Relaxed surfaces of MgI2 (P42/mnm)

Miller indices refer to the conventional cell with roughly a = 6.9 Å, c = 4.3 Å. A slab's termination, or an adsorbate's site, needn't be the most stable one. Unless it was free, the lattice is the bulk crystal's, which may come from another functional.

A (211) slab (20 I and 10 Mg atoms), relaxed in r2SCAN with the first 8 atoms held:
30
Lattice="8.2425 0 0 3.8261 10.1508 0 0 0 26.0115" pbc="T T F"
I 6.107 0.506 11.243
I 7.579 7.721 12.232
I 3.458 7.183 12.79
Mg 3.826 0.351 13.006
Mg 5.739 5.426 13.006
I 8.02 3.67 13.222
I 3.899 3.131 13.779
I 1.545 0.196 14.769
I 3.691 3.207 6.701
I 7.924 1.858 7.738
I 7.623 9.016 7.699
Mg 2.336 1.177 8.061
I 3.483 7.965 8.396
Mg 3.445 5.25 8.506
I 9.148 5.257 9.499
Mg 9.259 8.192 9.864
I 5.407 4.469 10.293
Mg 7.851 2.762 10.505
I 2.048 1.225 10.807
I 9.431 9.628 15.205
Mg 3.627 8.091 15.506
I 6.072 6.384 15.718
Mg 2.219 2.661 16.147
I 2.331 5.596 16.513
Mg 8.033 5.603 17.505
I 7.996 2.887 17.615
Mg 9.142 9.676 17.95
I 3.855 1.837 18.313
I 3.555 8.995 18.274
I 7.787 7.645 19.311
